Relaxed structures from a DFT study of P on Ge's site at the 30° Shockley partial in Ge (Fd-3m)

They can include metastable forms and reference structures, such as a clean host or a free molecule. Learned potentials proposed many of the starting structures, and made any amorphous part.

The defect in the dipole's cell (Ge575P, charge -1), relaxed in r2SCAN:
576
Lattice="21.4749 -19.7064 0.976 20.3655 19.7064 -0.8394 0 0 16.0607" pbc="T T T"
Ge 12.502 6.939 -0.28
Ge 12.515 9.422 -0.333
Ge 28.776 10.238 -0.272
Ge 17.223 6.145 -0.156
Ge 26.487 6.969 -0.202
Ge 26.471 9.416 -0.199
Ge 14.853 10.239 -0.205
Ge 14.882 12.71 -0.182
Ge 17.28 3.687 -0.086
Ge 24.257 3.688 -0.077
Ge 24.185 6.14 -0.136
Ge 19.544 6.96 -0.129
Ge 19.526 9.418 -0.142
Ge 21.845 10.236 -0.14
Ge 21.854 12.694 -0.109
Ge 17.222 13.52 -0.116
Ge 24.169 13.514 -0.14
Ge 24.208 15.971 -0.069
Ge 21.952 2.861 -0.047
Ge 17.286 15.981 -0.032
Ge 19.624 16.809 -0.011
Ge 19.746 -0.416 0.088
Ge 15.199 0.405 0.08
Ge 22.045 0.406 0.062
Ge 12.934 -0.431 0.167
Ge 12.97 -2.901 0.294
Ge 26.886 -2.867 0.254
Ge 29.33 -6.947 0.42
Ge 10.748 -6.302 0.462
Ge 31.665 -6.089 0.532
Ge 10.741 -3.896 0.464
Ge 31.669 -3.593 0.457
Ge 8.416 -7.034 0.591
Ge 6.143 -2.898 0.707
Ge 34.035 -2.83 0.9
Ge 6.201 -0.413 0.879
Ge 3.945 0.426 0.978
Ge 41.296 -0.426 1.113
Ge 39.011 0.418 1.173
Ge 4.227 2.884 1.193
Ge 34.273 -0.373 1.35
Ge 6.595 3.685 1.272
Ge 6.646 6.152 1.365
Ge 34.558 3.784 1.513
Ge 34.592 6.218 1.53
Ge 8.995 6.94 1.581
Ge 11.346 10.27 1.647
Ge 32.24 2.996 1.737
Ge 29.955 6.985 1.664
Ge 29.953 9.435 1.71
Ge 9.599 -0.652 1.8
Ge 11.435 2.808 1.758
Ge 13.754 3.669 1.844
Ge 27.727 3.721 1.837
Ge 13.71 6.135 1.754
Ge 27.655 6.167 1.796
Ge 16.038 6.96 1.836
Ge 16.029 9.425 1.815
Ge 25.311 10.23 1.82
Ge 25.315 12.679 1.847
Ge 18.46 2.862 1.944
Ge 25.433 2.864 1.935
Ge 20.772 3.682 1.946
Ge 20.71 6.137 1.887
Ge 23.022 6.958 1.873
Ge 23.001 9.412 1.863
Ge 18.358 10.239 1.864
Ge 18.376 12.701 1.894
Ge 20.702 13.519 1.909
Ge 30.084 -0.403 1.99
Ge 25.554 0.41 2.008
Ge 20.756 15.978 1.988
Ge 23.077 16.807 1.964
Ge 16.286 -0.42 2.141
Ge 23.252 -0.417 2.057
Ge 11.749 0.384 2.148
Ge 18.586 0.408 2.095
Ge 18.764 -16.817 2.187
Ge 21.085 -15.986 2.165
Ge 21.139 -13.527 2.243
Ge 21.068 -3.689 2.205
Ge 16.42 -2.876 2.228
Ge 23.38 -2.871 2.207
Ge 16.535 -12.682 2.304
Ge 23.464 -12.708 2.26
Ge 16.526 -10.234 2.33
Ge 23.481 -10.247 2.289
Ge 18.838 -9.417 2.29
Ge 25.809 -9.432 2.339
Ge 18.814 -6.963 2.278
Ge 25.799 -6.968 2.317
Ge 21.127 -6.145 2.265
Ge 14.128 -3.712 2.298
Ge 28.083 -3.679 2.305
Ge 14.174 -6.166 2.35
Ge 28.128 -6.145 2.401
Ge 9.582 -3.009 2.438
Ge 30.401 -2.825 2.394
Ge 32.228 0.631 2.362
Ge 30.493 -10.28 2.508
Ge 11.897 -9.459 2.454
Ge 11.882 -7.02 2.482
Ge 32.844 -6.95 2.575
Ge 7.257 -6.22 2.614
Ge 7.279 -3.781 2.659
Ge 35.191 -6.157 2.791
Ge 7.573 0.375 2.803
Ge 35.242 -3.687 2.886
Ge 37.611 -2.894 2.963
Ge 2.83 -0.427 2.979
Ge 0.546 0.416 3.041
Ge 37.899 -0.437 3.175
Ge 35.643 0.405 3.275
Ge 7.797 2.825 3.26
Ge 35.709 2.886 3.445
Ge 10.173 6.078 3.624
Ge 33.442 6.993 3.566
Ge 10.167 3.582 3.694
P 31.099 3.871 3.688
Ge 31.099 6.243 3.689
Ge 12.508 6.938 3.734
Ge 12.515 9.422 3.684
Ge 28.786 10.235 3.735
Ge 28.891 2.906 3.848
Ge 26.498 6.974 3.818
Ge 26.475 9.423 3.816
Ge 14.851 10.244 3.811
Ge 14.875 12.717 3.837
Ge 14.95 2.854 3.895
Ge 17.272 3.679 3.932
Ge 24.253 3.686 3.93
Ge 17.216 6.14 3.861
Ge 24.194 6.141 3.876
Ge 19.538 6.958 3.887
Ge 19.524 9.417 3.872
Ge 21.844 10.237 3.874
Ge 21.861 12.696 3.904
Ge 17.215 13.521 3.907
Ge 24.179 13.516 3.873
Ge 24.228 15.974 3.94
Ge 28.931 0.417 3.985
Ge 21.951 2.861 3.961
Ge 17.272 15.983 3.995
Ge 19.609 16.809 4.012
Ge 19.793 -0.416 4.089
Ge 26.646 -0.395 4.07
Ge 15.072 0.402 4.129
Ge 22.092 0.407 4.063
Ge 22.214 -16.819 4.165
Ge 17.642 -15.975 4.221
Ge 24.553 -15.99 4.187
Ge 17.591 -3.699 4.233
Ge 24.565 -3.685 4.237
Ge 19.894 -2.872 4.202
Ge 12.765 -0.457 4.244
Ge 17.676 -13.52 4.292
Ge 24.617 -13.529 4.27
Ge 19.991 -12.698 4.262
Ge 26.957 -12.717 4.338
Ge 19.996 -10.24 4.292
Ge 22.316 -9.423 4.294
Ge 15.341 -6.98 4.344
Ge 22.297 -6.963 4.281
Ge 17.648 -6.154 4.288
Ge 24.62 -6.147 4.309
Ge 12.972 -2.903 4.317
Ge 26.884 -2.852 4.276
Ge 13.054 -10.274 4.431
Ge 26.985 -10.247 4.36
Ge 15.361 -9.434 4.35
Ge 29.336 -6.949 4.434
Ge 29.324 -9.432 4.488
Ge 10.7 -6.172 4.487
Ge 31.674 -6.094 4.543
Ge 10.684 -3.709 4.496
Ge 31.69 -3.6 4.466
Ge 8.409 -7.023 4.603
Ge 6.186 -2.927 4.712
Ge 6.399 -0.461 4.825
Ge 34.073 -2.849 4.896
Ge 4.097 0.406 4.942
Ge 32.3 0.629 4.911
Ge 41.228 -0.426 5.174
Ge 38.942 0.415 5.248
Ge 4.25 2.876 5.197
Ge 34.455 -0.409 5.26
Ge 6.609 3.677 5.268
Ge 6.655 6.147 5.369
Ge 34.58 3.793 5.454
Ge 32.274 2.997 5.563
Ge 34.601 6.225 5.557
Ge 9 6.938 5.591
Ge 29.949 6.991 5.743
Ge 29.952 9.438 5.724
Ge 11.345 10.271 5.663
Ge 11.403 2.792 5.789
Ge 13.699 6.123 5.774
Ge 27.649 6.167 5.825
Ge 16.027 9.419 5.828
Ge 25.31 10.227 5.837
Ge 30.262 -0.376 5.922
Ge 25.424 2.865 5.935
Ge 13.735 3.652 5.865
Ge 27.719 3.721 5.871
Ge 20.713 6.138 5.898
Ge 16.03 6.952 5.852
Ge 23.024 6.957 5.884
Ge 23 9.411 5.876
Ge 18.357 10.234 5.878
Ge 18.381 12.695 5.906
Ge 25.308 12.675 5.868
Ge 20.707 13.518 5.921
Ge 18.465 2.863 5.956
Ge 20.775 3.683 5.958
Ge 20.765 15.977 5.996
Ge 23.089 16.809 5.97
Ge 16.323 -0.422 6.104
Ge 23.224 -0.418 6.104
Ge 18.613 0.409 6.075
Ge 25.516 0.412 6.079
Ge 18.75 -16.818 6.215
Ge 21.074 -15.985 6.19
Ge 21.065 -3.69 6.222
Ge 16.425 -2.877 6.234
Ge 23.375 -2.872 6.225
Ge 21.133 -13.526 6.263
Ge 16.542 -12.677 6.315
Ge 23.459 -12.703 6.278
Ge 16.528 -10.23 6.347
Ge 23.481 -10.241 6.305
Ge 18.84 -9.415 6.306
Ge 18.812 -6.962 6.298
Ge 25.808 -6.959 6.331
Ge 21.125 -6.145 6.283
Ge 14.135 -3.716 6.318
Ge 28.105 -3.66 6.318
Ge 11.577 0.36 6.271
Ge 11.898 -9.464 6.445
Ge 25.812 -9.426 6.356
Ge 11.887 -7.026 6.444
Ge 14.179 -6.169 6.358
Ge 28.14 -6.133 6.41
Ge 30.438 -2.809 6.398
Ge 30.493 -10.282 6.523
Ge 32.838 -6.949 6.595
Ge 7.249 -6.226 6.635
Ge 9.549 -2.998 6.587
Ge 7.256 -3.789 6.708
Ge 35.182 -6.155 6.815
Ge 35.229 -3.683 6.919
Ge 2.898 -0.425 6.936
Ge 7.387 0.412 6.928
Ge 37.588 -2.886 6.989
Ge 0.612 0.416 7.01
Ge 37.744 -0.417 7.241
Ge 9.527 -0.646 7.263
Ge 7.76 2.846 7.294
Ge 35.441 0.45 7.366
Ge 35.629 2.914 7.467
Ge 10.164 6.082 7.644
Ge 33.436 7.021 7.586
Ge 10.148 3.589 7.718
Ge 31.136 3.718 7.682
Ge 31.144 6.174 7.706
Ge 12.515 9.422 7.698
Ge 28.776 10.238 7.744
Ge 12.502 6.938 7.751
Ge 26.487 6.968 7.843
Ge 26.471 9.415 7.831
Ge 14.853 10.238 7.824
Ge 14.882 12.709 7.846
Ge 29.07 0.447 7.944
Ge 14.966 2.854 7.906
Ge 28.86 2.891 7.873
Ge 17.28 3.687 7.944
Ge 24.255 3.688 7.942
Ge 17.223 6.146 7.874
Ge 24.185 6.14 7.893
Ge 19.544 6.96 7.901
Ge 19.525 9.419 7.889
Ge 21.844 10.236 7.891
Ge 21.854 12.694 7.921
Ge 17.222 13.52 7.915
Ge 24.169 13.514 7.891
Ge 21.95 2.861 7.974
Ge 17.286 15.981 7.999
Ge 24.207 15.971 7.961
Ge 19.624 16.81 8.02
Ge 19.745 -0.416 8.117
Ge 26.764 -0.414 8.054
Ge 15.199 0.405 8.111
Ge 22.044 0.406 8.091
Ge 22.229 -16.819 8.173
Ge 17.595 -15.982 8.234
Ge 24.566 -15.992 8.191
Ge 24.565 -3.689 8.249
Ge 19.888 -2.87 8.219
Ge 12.934 -0.431 8.196
Ge 17.661 -13.524 8.312
Ge 24.624 -13.53 8.278
Ge 19.98 -12.703 8.28
Ge 26.964 -12.724 8.348
Ge 19.993 -10.244 8.308
Ge 22.314 -9.426 8.311
Ge 22.299 -6.966 8.295
Ge 17.641 -6.147 8.305
Ge 24.622 -6.149 8.322
Ge 17.586 -3.691 8.251
Ge 12.97 -2.901 8.324
Ge 26.888 -2.867 8.288
Ge 26.986 -10.252 8.373
Ge 13.054 -10.24 8.45
Ge 15.364 -9.425 8.367
Ge 15.336 -6.975 8.363
Ge 29.323 -9.433 8.502
Ge 29.33 -6.949 8.451
Ge 10.748 -6.302 8.492
Ge 10.741 -3.896 8.492
Ge 31.675 -3.596 8.493
Ge 8.415 -7.033 8.61
Ge 31.665 -6.091 8.563
Ge 6.143 -2.897 8.737
Ge 34.043 -2.84 8.93
Ge 6.201 -0.413 8.91
Ge 3.944 0.426 9.008
Ge 41.293 -0.425 9.143
Ge 39.008 0.417 9.204
Ge 4.225 2.884 9.224
Ge 6.593 3.685 9.303
Ge 34.267 -0.391 9.385
Ge 6.645 6.152 9.395
Ge 34.558 3.774 9.526
Ge 34.587 6.211 9.572
Ge 8.994 6.939 9.611
Ge 32.26 2.994 9.734
Ge 29.953 7.015 9.708
Ge 29.946 9.452 9.727
Ge 11.346 10.269 9.678
Ge 9.599 -0.653 9.83
Ge 11.436 2.808 9.789
Ge 13.71 6.135 9.784
Ge 27.663 6.158 9.832
Ge 16.029 9.426 9.846
Ge 13.755 3.669 9.875
Ge 27.704 3.706 9.888
Ge 20.711 6.138 9.917
Ge 16.038 6.961 9.866
Ge 23.023 6.957 9.904
Ge 23.002 9.411 9.893
Ge 18.358 10.239 9.895
Ge 25.313 10.23 9.851
Ge 18.377 12.701 9.925
Ge 25.315 12.678 9.876
Ge 20.702 13.519 9.94
Ge 30.09 -0.399 10.036
Ge 25.549 0.409 10.042
Ge 18.462 2.864 9.973
Ge 25.415 2.865 9.954
Ge 20.775 3.682 9.974
Ge 20.756 15.978 10.019
Ge 23.077 16.807 9.995
Ge 23.25 -0.419 10.086
Ge 18.587 0.409 10.124
Ge 18.749 -16.817 10.214
Ge 21.074 -15.987 10.193
Ge 21.067 -3.69 10.235
Ge 23.378 -2.873 10.237
Ge 16.287 -0.419 10.17
Ge 11.749 0.383 10.178
Ge 21.136 -13.528 10.274
Ge 16.527 -12.683 10.337
Ge 23.462 -12.71 10.29
Ge 23.479 -10.248 10.319
Ge 18.838 -9.417 10.32
Ge 18.814 -6.963 10.308
Ge 25.799 -6.97 10.347
Ge 21.127 -6.146 10.295
Ge 14.129 -3.71 10.328
Ge 28.084 -3.681 10.338
Ge 16.421 -2.874 10.258
Ge 16.527 -10.234 10.363
Ge 25.808 -9.434 10.369
Ge 14.174 -6.163 10.381
Ge 28.127 -6.147 10.431
Ge 30.402 -2.823 10.426
Ge 32.24 0.639 10.381
Ge 30.492 -10.281 10.539
Ge 11.897 -9.456 10.488
Ge 11.883 -7.018 10.512
Ge 9.583 -3.01 10.468
Ge 32.845 -6.952 10.606
Ge 7.259 -6.225 10.64
Ge 7.28 -3.784 10.687
Ge 35.193 -6.164 10.821
Ge 7.572 0.374 10.833
Ge 35.246 -3.698 10.916
Ge 37.612 -2.896 10.994
Ge 2.829 -0.427 11.01
Ge 0.544 0.416 11.071
Ge 37.896 -0.438 11.206
Ge 35.64 0.4 11.305
Ge 7.797 2.825 11.29
Ge 35.695 2.883 11.476
Ge 33.429 7.018 11.597
Ge 10.168 3.582 11.724
Ge 31.093 3.882 11.718
Ge 10.173 6.077 11.654
Ge 31.095 6.288 11.719
Ge 12.515 9.422 11.714
Ge 12.508 6.937 11.765
Ge 26.5 6.973 11.848
Ge 26.477 9.422 11.846
Ge 14.851 10.243 11.843
Ge 28.787 10.239 11.766
Ge 14.953 2.855 11.925
Ge 28.866 2.887 11.885
Ge 17.217 6.14 11.891
Ge 24.197 6.14 11.907
Ge 19.539 6.957 11.918
Ge 19.526 9.417 11.903
Ge 21.845 10.236 11.905
Ge 14.875 12.716 11.87
Ge 21.862 12.695 11.934
Ge 17.215 13.521 11.938
Ge 24.18 13.515 11.903
Ge 28.9 0.418 12.013
Ge 21.949 2.862 11.992
Ge 17.276 3.68 11.963
Ge 24.25 3.685 11.96
Ge 17.272 15.982 12.026
Ge 24.228 15.974 11.97
Ge 19.608 16.809 12.043
Ge 19.794 -0.414 12.12
Ge 26.636 -0.418 12.1
Ge 22.092 0.408 12.093
Ge 22.206 -16.819 12.194
Ge 24.547 -15.991 12.217
Ge 19.895 -2.869 12.232
Ge 15.074 0.402 12.16
Ge 17.629 -15.979 12.252
Ge 17.671 -13.523 12.322
Ge 24.616 -13.53 12.3
Ge 19.985 -12.701 12.292
Ge 19.993 -10.243 12.323
Ge 22.313 -9.427 12.325
Ge 22.292 -6.969 12.311
Ge 24.614 -6.155 12.339
Ge 17.652 -6.147 12.318
Ge 17.594 -3.694 12.264
Ge 24.556 -3.697 12.267
Ge 12.972 -2.902 12.347
Ge 26.87 -2.866 12.306
Ge 12.766 -0.457 12.275
Ge 26.956 -12.718 12.368
Ge 26.984 -10.248 12.39
Ge 15.369 -9.419 12.38
Ge 15.347 -6.97 12.374
Ge 13.07 -10.26 12.462
Ge 29.323 -9.434 12.518
Ge 29.335 -6.951 12.464
Ge 10.7 -6.171 12.518
Ge 10.684 -3.709 12.526
Ge 31.69 -3.602 12.497
Ge 8.409 -7.022 12.633
Ge 31.673 -6.095 12.573
Ge 6.188 -2.932 12.742
Ge 34.077 -2.86 12.924
Ge 6.4 -0.465 12.855
Ge 4.098 0.405 12.972
Ge 32.311 0.633 12.95
Ge 41.227 -0.426 13.205
Ge 4.249 2.875 13.225
Ge 34.45 -0.426 13.284
Ge 38.941 0.415 13.278
Ge 6.609 3.677 13.297
Ge 6.655 6.147 13.399
Ge 34.583 3.782 13.505
Ge 32.295 2.984 13.631
Ge 34.595 6.217 13.575
Ge 9 6.938 13.621
Ge 11.345 10.271 13.693
Ge 11.404 2.791 13.819
Ge 13.7 6.123 13.804
Ge 27.657 6.161 13.85
Ge 29.948 7.02 13.759
Ge 29.945 9.455 13.768
Ge 30.26 -0.375 13.933
Ge 13.736 3.652 13.895
Ge 27.696 3.71 13.883
Ge 20.714 6.138 13.93
Ge 16.031 6.952 13.883
Ge 23.025 6.956 13.914
Ge 16.028 9.419 13.859
Ge 23.002 9.41 13.907
Ge 18.358 10.234 13.909
Ge 25.311 10.228 13.866
Ge 18.382 12.695 13.937
Ge 25.309 12.675 13.899
Ge 18.469 2.864 13.988
Ge 25.41 2.866 13.976
Ge 20.78 3.683 13.992
Ge 20.708 13.517 13.951
Ge 20.766 15.976 14.026
Ge 23.09 16.808 14
Ge 16.325 -0.42 14.135
Ge 23.222 -0.42 14.135
Ge 18.615 0.41 14.107
Ge 25.512 0.411 14.105
Ge 18.741 -16.819 14.247
Ge 21.068 -15.986 14.222
Ge 21.131 -13.527 14.293
Ge 16.533 -12.679 14.344
Ge 23.457 -12.704 14.308
Ge 23.48 -10.243 14.336
Ge 18.839 -9.416 14.336
Ge 18.812 -6.963 14.328
Ge 21.124 -6.147 14.314
Ge 14.136 -3.714 14.349
Ge 21.063 -3.691 14.253
Ge 28.101 -3.664 14.345
Ge 16.427 -2.876 14.264
Ge 23.372 -2.873 14.255
Ge 11.577 0.359 14.302
Ge 16.529 -10.231 14.375
Ge 25.81 -9.428 14.386
Ge 25.806 -6.962 14.361
Ge 14.18 -6.166 14.388
Ge 28.138 -6.135 14.44
Ge 30.432 -2.805 14.423
Ge 11.897 -9.46 14.472
Ge 11.888 -7.024 14.475
Ge 30.493 -10.282 14.553
Ge 32.838 -6.949 14.625
Ge 9.549 -2.999 14.618
Ge 7.251 -6.231 14.669
Ge 7.257 -3.792 14.74
Ge 35.182 -6.154 14.849
Ge 35.227 -3.682 14.952
Ge 37.588 -2.886 15.02
Ge 2.899 -0.425 14.966
Ge 0.613 0.416 15.04
Ge 7.387 0.411 14.958
Ge 9.528 -0.646 15.293
Ge 37.745 -0.417 15.272
Ge 7.76 2.846 15.323
Ge 35.442 0.451 15.383
Ge 35.637 2.915 15.506
Ge 33.436 7.02 15.605
Ge 10.149 3.589 15.747
Ge 31.136 3.718 15.72
Ge 10.165 6.082 15.674
Ge 31.143 6.174 15.714
Ge 14.966 2.853 15.936
Ge 28.859 2.89 15.88
Ge 29.068 0.445 15.957
Ge 26.762 -0.415 16.078
Ge 22.231 -16.819 16.202
Ge 24.568 -15.992 16.22
Ge 17.601 -15.981 16.28
Ge 17.662 -13.523 16.338
Ge 24.624 -13.53 16.307
Ge 19.98 -12.703 16.31
Ge 19.993 -10.244 16.338
Ge 22.314 -9.425 16.341
Ge 22.298 -6.966 16.326
Ge 17.641 -6.147 16.335
Ge 17.586 -3.692 16.281
Ge 24.564 -3.689 16.279
Ge 19.888 -2.87 16.25
Ge 26.964 -12.724 16.378
Ge 26.986 -10.252 16.403
Ge 15.364 -9.425 16.395
Ge 15.335 -6.975 16.392
Ge 24.621 -6.149 16.352
Ge 13.054 -10.241 16.475
Ge 29.323 -9.433 16.532
